Relaxed surfaces of Ba2B2O5 (P-1)

Miller indices refer to the conventional cell with roughly a = 4.3 Å, b = 6.5 Å, c = 10.6 Å, alpha = 104.1°, beta = 89.2°, gamma = 92.3°. A slab's termination, or an adsorbate's site, needn't be the most stable one. Unless it was free, the lattice is the bulk crystal's, which may come from another functional.

A (10-2) slab (16 B, 16 Ba and 40 O atoms), relaxed in r2SCAN:
72
Lattice="6.4479 0 0 -2.7777 13.4145 0 0 0 27.5528" pbc="T T F"
O 3.597 13.103 8.225
O -0.488 9.292 8.278
O 4.483 0.983 8.609
Ba 2.02 9.392 8.646
B 2.315 13.104 8.643
Ba 0.381 2.346 8.687
O 3.041 2.848 8.672
O 1.54 6.848 8.699
B 0.325 6.31 8.93
O 0.047 4.974 9.019
B 3.282 1.567 9.067
Ba 3.62 5.258 9.121
O 1.65 12.021 9.145
B -1.144 8.51 9.159
O -0.807 7.123 9.311
Ba -1.007 11.709 9.262
O 2.397 0.865 9.829
O 4.255 8.944 9.923
O -0.151 2.504 11.237
O 1.179 9.709 11.201
O 2.987 5.608 11.649
O 4.397 3.761 11.704
B 5.065 2.499 11.812
Ba 0.298 5.293 11.877
O -0.925 11.977 11.879
Ba 1.794 12.188 11.897
B 0.384 9.073 12.094
B 3.215 4.377 12.205
Ba 3.349 8.184 12.343
Ba 1.789 1.225 12.376
O 4.523 1.456 12.48
O 0.611 7.809 12.543
B -1.442 10.934 12.572
O -0.71 9.719 12.762
O 2.36 3.767 13.053
O 3.754 10.916 13.104
O -0.323 5.332 14.448
O 1.071 12.481 14.5
O 4.141 6.529 14.791
B 4.873 5.314 14.981
O 2.82 8.439 15.01
O 1.686 1.378 15.072
Ba 4.42 1.608 15.177
Ba 0.082 8.064 15.21
B 0.216 11.871 15.348
B 3.047 7.176 15.459
B 1.144 0.334 15.741
Ba 1.637 4.06 15.656
O 4.356 4.271 15.674
Ba 3.134 10.955 15.676
O -0.965 12.487 15.849
O 0.444 10.64 15.904
O 6.36 0.33 16.316
O 2.252 6.539 16.352
O -0.824 7.304 17.63
O 3.812 1.969 17.724
O 4.238 9.126 18.242
Ba 4.438 4.539 18.291
O 1.781 4.227 18.407
B 4.575 7.738 18.394
Ba -0.188 10.99 18.431
B 2.927 1.267 18.486
O 3.384 11.274 18.534
B 3.106 9.938 18.623
Ba 5.828 0.488 18.866
O 1.726 1.851 18.944
B 1.116 3.144 18.91
Ba 1.412 6.856 18.907
O 1.891 9.4 18.854
O 0.39 13.4 18.881
O -0.166 3.146 19.328
O 3.92 6.956 19.275

A (01-1) slab (8 B, 8 Ba and 20 O atoms), relaxed in r2SCAN:
36
Lattice="4.3418 0 0 0.1307 10.9667 0 0 0 25.662" pbc="T T F"
O 3.524 2.102 7.96
Ba 1.133 3.85 8.191
O 3.399 5.396 8.265
Ba 0.973 9.336 8.312
O 3.137 7.824 8.368
B 2.884 6.552 8.749
B 2.957 1.289 8.867
O 3.124 10.894 8.93
O 1.887 6.289 9.785
O 2.183 2.022 9.868
B 1.186 7.037 10.777
O 1.14 8.4 10.755
B 1.261 1.775 10.922
O 0.996 0.535 11.397
Ba 3.273 9.922 11.435
O 0.764 2.92 11.48
Ba 3.002 4.493 11.691
O 0.639 6.275 11.76
O 3.254 10.789 13.902
Ba 0.761 1.604 13.971
O 2.998 3.177 14.182
Ba 0.62 7.142 14.227
O 2.767 5.563 14.265
B 2.502 4.323 14.74
O 2.753 8.665 14.907
B 2.707 10.027 14.885
O 1.58 4.076 15.794
O 2.006 10.775 15.877
O 0.769 6.17 16.732
B 0.806 4.808 16.795
B 1.009 10.512 16.913
O 0.756 9.24 17.294
O 0.363 0.702 17.397
Ba 2.921 7.728 17.35
Ba 2.63 2.247 17.47
O 0.239 3.996 17.702

A (100) slab (12 B, 12 Ba and 30 O atoms), relaxed in r2SCAN:
54
Lattice="6.4479 0 0 -2.2998 10.1528 0 0 0 27.0901" pbc="T T F"
Ba 1.955 0.48 8.087
O 4.469 0.864 8.15
O 0.037 2.178 8.298
Ba 3.26 6.088 8.35
B 5.151 1.993 8.389
O 0.566 5.886 8.379
B 0.415 7.217 8.516
O -0.944 7.75 8.617
O 1.426 8.109 8.565
O 4.423 3.157 8.919
B 3.331 3.165 9.828
B -1.497 8.229 9.853
O 2.621 2.058 10.148
Ba 0.317 4.024 10.186
O 3.014 4.42 10.294
O -1.22 9.486 10.267
O 4.001 7.446 10.424
Ba 2.331 9.604 10.464
O 0.673 5.724 12.28
Ba 1.649 0.893 12.362
O -0.365 2.58 12.365
Ba 3.341 5.947 12.506
O 1.226 8.059 12.452
O 4.377 0.923 12.717
B 0.426 6.998 12.698
B 4.872 2.176 12.832
O 4.15 3.207 13.519
O -0.719 7.071 13.571
B -1.441 8.102 14.258
B 3.006 3.28 14.392
O -0.945 9.355 14.373
O 2.205 2.219 14.638
Ba 0.09 4.331 14.584
O 3.796 7.698 14.725
Ba 1.782 9.385 14.728
O 2.758 4.554 14.81
Ba 1.1 0.674 16.626
O -0.57 2.832 16.666
O 4.651 0.792 16.823
O 0.417 5.858 16.796
Ba 3.114 6.254 16.904
O 0.81 8.22 16.942
B 4.928 2.049 17.237
B 0.101 7.113 17.262
O -0.992 7.121 18.171
O 2.005 2.169 18.525
O 4.375 2.528 18.473
B 3.017 3.061 18.574
Ba 0.171 4.19 18.74
O 2.865 4.392 18.711
B -1.72 8.285 18.701
O 3.394 8.1 18.792
O -1.037 9.414 18.941
Ba 1.477 9.798 19.003

A (110) slab (16 B, 16 Ba and 40 O atoms), relaxed in r2SCAN:
72
Lattice="7.9691 0 0 -1.9829 10.2194 0 0 0 29.5056" pbc="T T F"
Ba 1.808 0.112 8.223
O 0.343 5.775 8.248
B -0.163 6.96 8.662
O 6.379 7.021 8.808
O 0.634 8.004 9.039
O 0.753 2.19 9.314
Ba 6.724 4.089 9.405
B 5.587 8.04 9.417
Ba 2.509 6.018 9.679
O 4.296 7.804 9.69
O 6.169 9.26 9.706
O 3.376 0.608 10.109
B 3.831 1.889 10.108
B 1.47 2.979 10.14
O 2.912 2.984 10.105
O 5.131 2.221 10.213
O 0.946 3.947 10.948
Ba 6.22 0.031 11.185
O 5.684 5.065 11.554
Ba 0.15 8.968 11.582
B 5.336 6.274 12.067
O 1.669 6.843 12.059
O 3.942 6.382 12.411
O 6.242 7.209 12.437
B 2.867 7.316 12.496
Ba 3.891 3.466 12.831
O 3.035 8.583 12.952
O 0.325 0.007 13.082
Ba -0.004 5.107 13.124
B 0.859 1.173 13.52
O 5.67 1.478 13.53
O 2.192 1.419 13.638
O 0 2.242 13.954
B 6.54 2.391 14.012
O 6.17 3.61 14.509
Ba 5.188 8.285 14.581
Ba 1.959 10.148 14.925
O 2.961 4.603 14.997
B 2.59 5.822 15.494
O 1.161 5.971 15.552
O -1.031 6.794 15.867
O 3.46 6.735 15.976
B 0.302 7.04 15.986
Ba 1.166 3.106 16.382
O 0.836 8.206 16.424
O 4.113 9.85 16.554
Ba 5.239 4.747 16.675
B 6.264 0.897 17.01
O 2.889 1.004 17.068
O 5.188 1.831 17.095
O 7.461 1.37 17.447
B 3.794 1.939 17.438
Ba -0.972 9.464 17.923
O 3.446 3.148 17.951
Ba 2.911 8.182 18.32
O 0.215 4.266 18.558
O 3.999 5.992 19.292
B -0.309 5.234 19.366
O 6.219 5.229 19.401
B 5.299 6.324 19.397
O 5.754 7.605 19.397
O 4.835 0.409 19.815
Ba 6.621 2.195 19.827
O 0.979 9.173 19.8
B 3.544 0.173 20.088
Ba 2.406 4.124 20.1
O 0.409 6.023 20.191
O 0.527 0.209 20.467
O 2.751 1.192 20.697
B 1.324 1.253 20.844
O 0.818 2.438 21.258
Ba -0.646 8.101 21.283

A (110) slab (24 B, 24 Ba and 60 O atoms), relaxed in r2SCAN:
108
Lattice="7.9691 0 0 -1.9829 10.2194 0 0 0 36.4748" pbc="T T F"
Ba 1.772 0.126 8.202
O 0.291 5.739 8.249
B -0.221 6.931 8.63
O 6.322 6.99 8.775
O 0.574 7.986 8.988
O 0.701 2.172 9.34
B 5.522 8.025 9.348
Ba 6.677 4.072 9.436
O 4.227 7.798 9.606
O 6.108 9.245 9.629
Ba 2.446 6.013 9.698
O 3.341 0.589 10.107
B 3.787 1.872 10.141
O 2.863 2.963 10.125
B 1.42 2.962 10.164
O 5.081 2.215 10.296
O 0.9 3.93 10.975
Ba 6.208 0 11.179
Ba 0.084 8.915 11.508
O 5.692 5.094 11.583
B 5.267 6.302 12.052
O 1.593 6.863 12.117
O 3.857 6.336 12.307
O 6.106 7.295 12.414
B 2.827 7.3 12.501
Ba 3.867 3.474 12.821
O 0.419 0.096 13.023
O 3.065 8.555 12.955
Ba -0.094 5.107 13.181
B 0.866 1.246 13.576
O 5.666 1.364 13.558
O 2.17 1.536 13.854
O -0.058 2.26 13.998
B 6.478 2.337 14.023
O 6.033 3.545 14.477
Ba 5.252 8.467 14.619
Ba 1.916 10.083 14.899
O 2.958 4.648 14.994
B 2.557 5.875 15.436
O 1.136 5.986 15.545
O -1.097 6.659 15.599
O 3.404 6.849 15.839
B 0.186 7.013 15.863
O 0.586 8.224 16.326
Ba 1.338 2.969 16.371
Ba 5.208 4.826 16.606
O 4.019 9.876 16.62
B 6.382 0.844 17.15
O 3.173 0.938 17.203
O 7.659 1.18 17.464
O 5.421 1.856 17.485
B 3.996 1.941 17.592
O 3.555 3.16 18.001
Ba 2.707 8.069 18.108
Ba -0.677 9.561 18.366
O 0.458 4.251 18.474
B 0.016 5.47 18.882
O 6.561 5.555 18.99
O 4.323 6.23 19.011
O 0.84 6.472 19.272
B 5.599 6.567 19.325
Ba 6.773 2.585 19.869
O 5.98 7.754 19.855
Ba 2.674 4.442 20.103
O 1.444 9.405 20.148
B 3.827 0.397 20.611
O 0.608 0.561 20.635
O 5.11 0.751 20.876
O 2.877 1.425 20.93
B 1.456 1.535 21.038
O 1.055 2.762 21.48
Ba 0.114 7.546 21.576
Ba 4.747 9.163 21.856
O 5.949 3.866 21.997
B 5.504 5.074 22.451
O 4.07 5.15 22.477
O 1.843 5.874 22.621
O 6.316 6.046 22.917
B 3.146 6.164 22.899
Ba 4.107 2.303 23.294
O 3.594 7.314 23.452
O -1.035 9.075 23.52
Ba 0.145 3.937 23.654
B 1.186 0.11 23.974
O 5.876 0.115 24.061
O 0.156 1.074 24.168
O 2.419 0.548 24.358
B 6.714 1.109 24.422
O 6.29 2.316 24.891
Ba 1.945 8.715 24.966
Ba 5.773 7.41 25.295
O 3.112 3.48 25.5
O 6.901 5.195 26.178
B 2.593 4.448 26.31
B 0.226 5.539 26.334
O 1.15 4.447 26.35
O 0.671 6.822 26.368
Ba 1.566 1.397 26.777
O 3.891 8.385 26.846
O 5.771 9.831 26.869
Ba 5.304 3.338 27.039
O 3.312 5.239 27.135
B 4.477 9.605 27.126
O 1.456 9.644 27.487
O 5.659 0.42 27.7
B 4.233 0.479 27.845
O 3.721 1.672 28.225
Ba 2.241 7.285 28.272

A (1-12) slab (16 B, 16 Ba and 40 O atoms), relaxed in r2SCAN:
72
Lattice="7.5726 0 0 1.171 11.7855 0 0 0 27.7884" pbc="T T F"
Ba 3.941 5.793 8.206
O 7.833 10.951 8.247
B 4.779 2.527 8.419
O 5.439 3.604 8.373
O 4.028 1.532 8.532
O 4.639 8.176 8.925
O 2.48 11.582 8.861
B 8.71 11.758 8.864
Ba 1.763 9.026 9.185
O 2.168 4.34 9.285
Ba 5.495 10.712 9.266
B 5.684 7.654 9.705
O 7.041 0.999 9.798
O 2.205 6.572 10.092
O 6.758 8.422 10.056
B 1.855 5.265 10.226
O 5.514 6.351 10.183
Ba 1.979 1.925 10.335
B 6.681 0.617 11.126
Ba 6.136 3.929 11.139
O 1.207 4.774 11.397
O 7.233 11.224 11.376
O 4.065 11.378 11.453
O 2.555 9.514 11.687
O 6.958 1.548 12.089
O 3.877 2.753 12.067
Ba 3.801 7.188 12.132
B 3.179 10.632 12.147
Ba 7.727 8.833 12.533
B 0.925 5.282 12.713
B 3.848 3.613 13.125
O 4.457 4.826 13.111
O 1.413 6.47 13.151
Ba 4.493 0.448 13.357
O 7.657 4.479 13.416
O 2.973 11.111 13.492
O 3.226 3.086 14.296
Ba 0.535 1.964 14.432
O 6.114 9.718 14.372
O 4.786 7.727 14.637
O 1.743 9.371 14.677
B 2.351 10.584 14.664
B 5.274 8.915 15.075
Ba 6.044 5.364 15.255
B 3.02 3.565 15.641
O 5.642 0.864 15.7
Ba 2.398 7.009 15.657
O 2.322 11.444 15.721
O 3.644 4.683 16.101
O 2.134 2.819 16.336
O 6.539 2.973 16.413
O 4.992 9.423 16.391
Ba 7.636 10.268 16.649
B 5.919 1.795 16.662
Ba 3.049 0.487 17.453
O 8.258 7.847 17.606
B 4.344 8.932 17.562
O 7.014 5.776 17.732
O 3.994 7.625 17.696
O 5.559 1.412 17.99
B 8.088 6.543 18.083
Ba 0.704 3.485 18.523
O 4.032 9.857 18.504
Ba 4.436 5.172 18.603
B 5.062 2.439 18.925
O 3.719 2.615 18.927
O 1.56 6.022 18.863
O 1 0.879 19.256
O 8.333 10.594 19.415
B 1.42 11.67 19.369
O 5.939 3.246 19.541
Ba 2.258 8.404 19.582

A (10-1) slab (12 B, 12 Ba and 30 O atoms), relaxed in r2SCAN:
54
Lattice="6.4479 0 0 -2.5388 11.0779 0 0 0 28.0895" pbc="T T F"
O 0.009 2.675 8.273
B 5.152 2.542 8.617
Ba 1.954 1.157 8.679
O 4.483 1.385 8.808
O 4.504 3.804 8.87
B 3.319 4.205 9.525
Ba 0.389 5.018 9.492
O 3.047 5.534 9.531
O 2.46 3.285 10.076
O 1.339 9.52 10.314
B 0.377 8.678 10.715
O 0.515 7.319 10.752
Ba 3.261 7.697 10.824
O 1.659 0.48 11.139
O -0.873 9.127 11.252
Ba 4.479 0.702 11.394
B -1.422 10.4 11.599
O -0.324 4.361 11.934
O 3.883 10.318 12.323
B 4.889 4.196 12.488
Ba 1.629 2.768 12.638
O 4.202 5.431 12.73
O 4.358 3.01 12.857
Ba 0.096 6.789 13.4
O 2.804 7.179 13.378
B 3.05 5.833 13.476
O 3.497 0.241 13.981
O 2.234 4.963 14.109
B 0.143 10.449 14.614
O 0.388 9.103 14.711
Ba 3.096 9.494 14.689
O 1.373 2.194 15.233
O -1.009 10.851 15.36
Ba 4.102 2.436 15.452
B 0.842 1.008 15.602
O -0.691 5.964 15.767
O 6.056 0.843 16.156
B 4.614 5.882 16.491
Ba 1.252 4.502 16.695
O 4.066 7.155 16.838
O 4.072 4.725 16.951
Ba -0.069 8.585 17.265
O 2.677 8.963 17.337
B 2.815 7.604 17.374
O 1.853 6.762 17.775
O 3.271 1.919 18.013
Ba 5.342 0.186 18.598
B 2.412 0.999 18.565
O 0.145 10.748 18.559
O 1.227 1.4 19.22
O 1.248 3.819 19.281
Ba 3.777 4.048 19.41
B 0.579 2.663 19.472
O 5.722 2.529 19.817

A (11-3) slab (20 B, 20 Ba and 50 O atoms), relaxed in r2SCAN:
90
Lattice="7.9691 0 0 -1.6903 13.8044 0 0 0 28.1579" pbc="T T F"
Ba 0.603 2.038 8.166
O 1.928 4.415 8.178
O -0.244 13.431 8.251
O 1.229 11.576 8.409
B 0.735 5.231 8.455
O 0.901 6.567 8.455
Ba -0.436 8.754 8.47
B -0.133 12.111 8.523
O -0.392 4.507 8.667
O -1.091 11.252 8.932
O 2.993 2.514 9.062
B 2.846 3.869 9.108
Ba 3.877 0.134 9.397
B 1.957 10.806 9.366
O 1.742 9.468 9.489
Ba 3.179 7.205 9.689
O 3.418 4.626 10.078
O 5.603 8.633 10.203
O 2.807 11.473 10.183
O -0.236 1.944 10.585
Ba 6.033 4.17 10.805
B 6.098 7.633 11.004
Ba 5.256 11.244 10.975
O 5.89 0.486 11.105
B 7.208 0.805 11.122
O -0.45 7.669 11.198
O 2.411 0.511 11.541
O 5.316 6.656 11.499
B 0.503 6.694 11.684
O -1.609 13.625 11.734
Ba 1.793 3.09 11.896
O 1.761 7.193 11.894
B -0.214 13.4 11.904
O 0.15 5.418 11.958
Ba 1.328 9.869 12.262
O 0.096 12.218 12.511
O 3.591 11.185 13.195
Ba 2.665 13.635 13.295
O 5.167 4.185 13.424
Ba 3.791 6.547 13.631
O 5.429 9.85 13.723
B 4.004 10.024 13.771
O 3.471 2.525 13.853
O -0.014 2.814 13.934
B 4.75 2.989 13.892
O 3.158 9.069 14.223
B 6.363 8.895 14.266
O -0.327 9.358 14.305
B 7.109 1.86 14.387
O 5.684 2.034 14.435
Ba -0.647 5.337 14.526
O 5.946 7.699 14.734
Ba -1.211 12.054 14.863
O 7.522 0.698 14.963
O 1.357 13.47 15.647
Ba 1.817 2.015 15.896
O 2.995 6.466 16.2
O 1.383 4.691 16.264
Ba 1.352 8.793 16.262
B 1.668 12.288 16.254
O 3.063 12.063 16.424
B 2.641 5.19 16.474
O 0.733 11.373 16.617
O 5.798 5.228 16.659
O 3.595 4.214 16.959
B 3.905 11.078 17.036
O 5.223 11.397 17.053
Ba 5.857 0.639 17.183
B 5.015 4.251 17.153
Ba 5.081 7.713 17.353
O 3.381 9.94 17.573
O 0.337 0.411 17.975
O 5.511 3.251 17.955
O -0.274 7.257 18.08
Ba -0.035 4.679 18.469
O 1.402 2.416 18.669
B 1.187 1.078 18.792
Ba -0.733 11.75 18.761
B 0.298 8.015 19.05
O 0.151 9.37 19.096
O 4.235 0.632 19.226
O 3.536 7.376 19.491
B 1.587 13.578 19.635
O 1.915 0.307 19.749
Ba 3.58 3.13 19.688
O 2.244 5.317 19.703
B 2.41 6.653 19.703
O 1.698 12.258 19.907
O 1.216 7.468 19.979
Ba 2.541 9.845 19.992

A (11-3) slab (28 B, 28 Ba and 70 O atoms), relaxed in r2SCAN:
126
Lattice="7.9691 0 0 -1.6903 13.8044 0 0 0 33.3172" pbc="T T F"
Ba 0.592 2.01 8.195
O 1.922 4.383 8.183
O -0.264 13.414 8.299
B 0.726 5.204 8.435
O 0.892 6.54 8.403
Ba -0.462 8.714 8.422
O 1.239 11.585 8.377
B -0.129 12.086 8.519
O -0.401 4.486 8.66
O -1.074 11.204 8.907
O 2.979 2.491 9.1
B 2.83 3.847 9.129
B 1.972 10.776 9.296
O 1.724 9.443 9.407
Ba 3.863 0.109 9.456
Ba 3.169 7.187 9.619
O 3.396 4.619 10.089
O 2.856 11.41 10.104
O 5.585 8.612 10.166
O 7.695 1.925 10.612
Ba 6.01 4.155 10.783
B 6.081 7.617 10.972
Ba 5.275 11.232 10.951
O 5.854 0.478 11.182
B 7.169 0.802 11.182
O -0.467 7.648 11.158
O 5.3 6.644 11.476
O 2.388 0.519 11.583
B 0.486 6.679 11.657
O 1.753 7.178 11.815
O -1.636 13.636 11.808
Ba 1.765 3.076 11.933
B -0.234 13.389 11.895
O 0.13 5.416 11.984
Ba 1.322 9.853 12.183
O 0.08 12.162 12.398
O 3.56 11.187 13.179
O 5.096 4.151 13.351
Ba 2.613 13.627 13.396
Ba 3.716 6.521 13.543
O 5.406 9.844 13.644
B 3.984 10.015 13.723
O 3.425 2.52 13.922
B 4.707 2.972 13.885
O -0.03 2.827 13.965
B 6.346 8.915 14.21
O 3.154 9.048 14.177
O -0.349 9.386 14.226
B 7.09 1.891 14.449
O 5.663 2.037 14.422
Ba 7.173 5.323 14.514
O 5.935 7.733 14.727
Ba -1.282 12.125 14.75
O 7.501 0.775 15.115
O 0.987 13.456 15.544
Ba 1.782 2.106 16.002
O 2.596 6.5 15.967
Ba 1.291 8.897 16.193
B 1.423 12.369 16.245
O 2.846 12.281 16.337
O 0.922 4.85 16.468
B 2.204 5.301 16.464
O 5.403 5.219 16.584
O 0.592 11.418 16.734
O 5.074 11.787 16.849
B 3.792 11.336 16.854
O 3.15 4.356 16.98
B 4.572 4.268 17.072
Ba 4.705 7.741 17.124
Ba 5.904 0.727 17.315
O 3.4 10.137 17.351
O 5.009 3.181 17.773
O 0.185 2.058 18.203
Ba 7.278 4.513 18.568
O 0.061 8.904 18.59
Ba -1.178 11.314 18.803
O 2.023 0.795 18.895
B 0.596 0.942 18.868
O 6.344 7.251 19.091
O 2.841 7.59 19.14
B -0.35 7.723 19.107
O 7.716 0.005 19.352
O 4.261 0.313 19.395
B 1.289 13.665 19.432
B 2.012 6.622 19.595
O 0.59 6.793 19.673
Ba 2.28 10.116 19.774
Ba 3.383 3.01 19.921
O 0.9 12.486 19.966
O 2.436 5.45 20.138
O 5.916 4.475 20.92
Ba 4.673 6.784 21.135
O 5.865 11.221 21.333
B 6.229 3.249 21.422
Ba 4.23 13.561 21.384
O -0.338 3.001 21.509
O 4.243 9.459 21.502
O 5.298 2.314 21.734
B 5.509 9.958 21.66
O 0.696 9.993 21.841
B 0.516 2.03 22.135
O 1.832 2.355 22.135
O 6.462 8.99 22.159
B -0.085 9.02 22.346
Ba 0.72 5.405 22.366
Ba -0.015 12.482 22.534
O -0.009 0.908 22.705
O 3.14 5.227 23.213
O 0.41 8.026 23.152
O 2.6 12.018 23.228
Ba 2.826 9.45 23.698
Ba 3.823 2.724 23.861
O 4.271 7.194 23.91
B 4.024 5.861 24.021
O 4.707 0.341 24.217
B 3.165 12.79 24.188
O 7.07 5.433 24.41
O 6.397 12.151 24.658
B 6.125 4.551 24.799
O 4.757 5.052 24.94
Ba 6.458 7.923 24.895
O 5.104 10.098 24.915
B 5.27 11.433 24.882
O 6.259 3.223 25.018
Ba 7.094 0.823 25.122
O 4.074 12.254 25.134

A (1-11) slab (16 B, 16 Ba and 40 O atoms), relaxed in r2SCAN:
72
Lattice="7.5726 0 0 3.457 10.4084 0 0 0 31.1348" pbc="T T F"
O 6.5 0.068 9.206
O 1.248 0.729 9.156
O 2.939 6.172 9.17
O 8.247 5.322 9.302
B 7.519 0.935 9.43
B 9.216 6.239 9.522
Ba 2.08 3.27 9.876
Ba 3.773 8.499 10.048
O 7.191 2.177 10.147
O 8.828 7.435 10.306
Ba 7.679 10.251 10.287
Ba 5.946 5.155 10.425
B 6.564 2.174 11.426
B 8.207 7.411 11.589
O 2.786 1.443 11.68
O 3.583 4.513 11.719
O 5.882 1.103 11.894
O 4.374 6.772 12.027
O 6.627 3.358 12.103
O 7.594 6.32 12.099
O 8.195 8.623 12.222
O 4.897 9.933 12.302
B 3.71 5.662 12.445
B 1.921 0.778 12.49
Ba 4.327 2.664 13.569
O 1.594 1.556 13.659
Ba 10.099 9.684 13.719
O 3.184 5.549 13.767
Ba 6.047 7.961 13.807
Ba 8.202 4.425 13.954
B 1.264 1.411 15.041
B 3.076 6.349 14.962
O 3.599 7.594 15.04
O 4.961 0.614 15.203
O 5.888 3.786 15.376
O 0.717 0.28 15.542
O 6.597 6.06 15.592
O 1.426 2.554 15.759
O 2.353 5.725 15.931
B 6.05 4.928 16.094
O 7.172 9.154 16.095
B 7.695 10.399 16.172
Ba 6.685 1.915 17.181
Ba 4.724 8.787 17.328
O 4.13 0.79 17.368
Ba 8.244 7.064 17.416
O 5.72 4.784 17.475
Ba 2.987 3.675 17.566
B 5.393 5.562 18.645
B 3.604 0.678 18.69
O 5.874 6.815 18.833
O 10.148 8.125 18.913
O 7.292 0.019 19.036
O 8.26 2.981 19.032
O 6.397 9.976 19.108
O 9.005 5.237 19.241
O 3.731 1.827 19.416
O 4.528 4.896 19.455
B 10.137 9.336 19.545
B 8.323 4.166 19.709
Ba 1.368 1.184 20.71
Ba 3.091 6.497 20.848
O 9.516 9.313 20.829
O 7.696 4.163 20.988
Ba 6.998 8.249 21.087
Ba 5.234 3.069 21.259
B 5.67 0.101 21.613
B 7.368 5.405 21.705
O 6.64 1.018 21.833
O 8.386 6.272 21.928
O 4.375 0.168 21.965
O 6.066 5.611 21.979

A (1-11) slab (24 B, 24 Ba and 60 O atoms), relaxed in r2SCAN:
108
Lattice="7.5726 0 0 3.457 10.4084 0 0 0 38.3358" pbc="T T F"
O 6.516 0.053 9.212
O 1.261 0.724 9.152
O 2.938 6.154 9.175
O 8.238 5.324 9.305
B 7.532 0.926 9.43
B 9.216 6.231 9.527
Ba 2.081 3.272 9.88
Ba 3.787 8.486 10.038
O 7.201 2.169 10.145
O 8.839 7.427 10.315
Ba 7.69 10.239 10.287
Ba 5.942 5.15 10.439
B 6.574 2.17 11.424
B 8.215 7.403 11.596
O 2.814 1.444 11.659
O 3.567 4.517 11.743
O 5.892 1.1 11.891
O 4.357 6.775 12.049
O 6.638 3.355 12.101
O 7.597 6.312 12.104
O 8.203 8.612 12.23
O 4.943 9.921 12.279
B 1.95 0.773 12.465
B 3.699 5.662 12.471
O 1.602 1.556 13.624
Ba 4.332 2.664 13.572
Ba 10.133 9.679 13.687
O 3.189 5.543 13.803
Ba 6.061 7.937 13.806
Ba 8.202 4.423 13.979
B 1.302 1.4 15.012
B 3.086 6.348 14.993
O 3.592 7.602 15.05
O 4.982 0.598 15.158
O 5.924 3.798 15.353
O 0.763 0.263 15.507
O 1.478 2.537 15.735
O 6.605 6.065 15.695
O 2.386 5.737 15.987
O 7.172 9.145 16.03
B 6.021 4.92 16.119
B 7.69 10.393 16.113
Ba 6.69 1.871 17.126
O 4.086 0.785 17.297
Ba 4.769 8.749 17.274
Ba 8.303 7.154 17.441
O 5.547 4.731 17.456
Ba 2.931 3.657 17.625
B 3.595 0.591 18.622
B 5.392 5.53 18.64
O 5.895 6.785 18.713
O 10.688 10.194 18.728
O 8.195 3.002 18.941
O 6.456 9.855 19.031
O 8.887 5.265 19.305
O 3.691 1.71 19.395
O 4.655 4.926 19.607
O 9.448 8.335 19.623
B 8.291 4.121 19.713
B 9.951 9.591 19.696
Ba 1.383 1.055 20.711
Ba 7.04 7.967 20.894
O 9.796 10.389 20.88
O 7.8 3.928 21.039
Ba 3.001 6.371 21.062
Ba 5.196 2.841 21.21
B 7.652 4.727 22.223
B 9.322 10.201 22.217
O 8.171 5.976 22.306
O 5.384 9.384 22.349
O 2.835 2.175 22.601
O 8.738 9.055 22.641
O 3.55 4.449 22.829
O 5.962 0.914 22.983
O 6.904 4.114 23.177
B 3.011 3.312 23.324
O 4.179 7.518 23.286
B 4.685 8.772 23.342
Ba 3.683 0.289 24.357
Ba 9.281 7.184 24.53
O 4.582 9.577 24.533
Ba 5.21 5.441 24.649
O 2.711 3.156 24.712
Ba 7.554 2.048 24.763
B 2.364 3.94 25.871
B 4.071 9.458 25.865
O 2.828 5.2 26.057
O 7.14 6.508 26.105
O 5.248 1.357 26.235
O 7.746 8.809 26.231
O 3.414 8.345 26.287
O 5.994 3.612 26.445
O 0.746 0.195 26.593
O 1.499 3.269 26.677
B 7.128 7.718 26.739
B 5.312 2.542 26.911
Ba 9.401 9.97 27.897
Ba 7.653 4.882 28.049
O 6.504 7.693 28.02
O 4.684 2.543 28.191
Ba 3.983 6.635 28.298
Ba 2.232 1.44 28.456
B 6.127 8.889 28.809
B 4.354 3.786 28.905
O 7.104 9.796 29.031
O 5.37 4.659 29.124
O 3.052 3.988 29.183
O 4.832 8.966 29.161

A (-111) slab (16 B, 16 Ba and 40 O atoms), relaxed in r2SCAN with the first 28 atoms held:
72
Lattice="7.5726 0 0 0.4562 11.3559 0 0 0 29.7818" pbc="T T F"
B 1.95 4.376 12.344
B 5.979 9.887 12.562
O 5.882 8.533 12.667
O 1.798 5.744 12.753
O 1.463 3.356 13.09
O 5.394 1.606 13.392
O 5.516 10.574 13.729
O 1.432 7.785 13.815
B 1.335 6.43 13.919
B 4.908 0.585 14.138
Ba 6.605 3.872 14.31
O 4.956 5.888 14.5
Ba 2.913 9.836 14.537
O 0.813 0.82 14.816
O 0.758 5.796 14.966
Ba 6.687 8.136 15.245
O 4.187 0.728 15.282
Ba 2.539 2.743 15.472
B 4.236 6.03 15.644
B 0.236 0.185 15.862
O 0.596 10.187 15.967
O 4.084 7.397 16.053
O 3.749 5.01 16.39
O 7.68 3.26 16.692
O 7.346 0.872 17.029
O 3.717 9.439 17.115
B 3.621 8.084 17.22
B 7.194 2.239 17.438
Ba 1.458 4.812 9.069
Ba 5.824 10.439 9.099
O 6.53 3.856 9.34
B 6.994 2.492 9.519
O 6.074 1.504 9.602
O 2.535 7.021 9.642
B 3.198 8.211 9.608
O 0.749 2.357 9.714
O 4.538 8.339 9.656
O 2.359 9.367 9.751
O 3.732 11.311 10.025
B 6.46 4.635 10.538
O 6.997 5.881 10.473
B 2.874 10.432 10.577
Ba 4.066 2.109 11.194
O 2.687 4.273 11.208
Ba 0.62 8.065 11.331
O 6.595 10.495 11.525
O 5.867 4.116 11.644
Ba 4.454 6.469 11.771
O 2.407 10.466 11.862
Ba 0.229 1.091 12.067
Ba 1.342 5.524 17.714
O 7.193 7.506 17.92
Ba 4.69 0.146 18.011
O 3.277 2.499 18.138
O 3.005 7.477 18.257
Ba 1.408 9.907 18.45
O 6.456 2.342 18.574
Ba 5.077 4.507 18.588
B 2.683 1.981 19.244
B 6.726 7.539 19.205
O 2.147 0.734 19.309
O 5.867 6.66 19.757
O 7.241 8.605 20.031
O 0.822 4.258 20.068
O 5.062 9.632 20.126
O 7.065 10.951 20.14
O 3.069 5.112 20.18
B 6.401 9.76 20.174
B 2.15 4.124 20.262
O 2.614 2.76 20.442
Ba 0.113 1.804 20.713
Ba 3.776 7.532 20.683
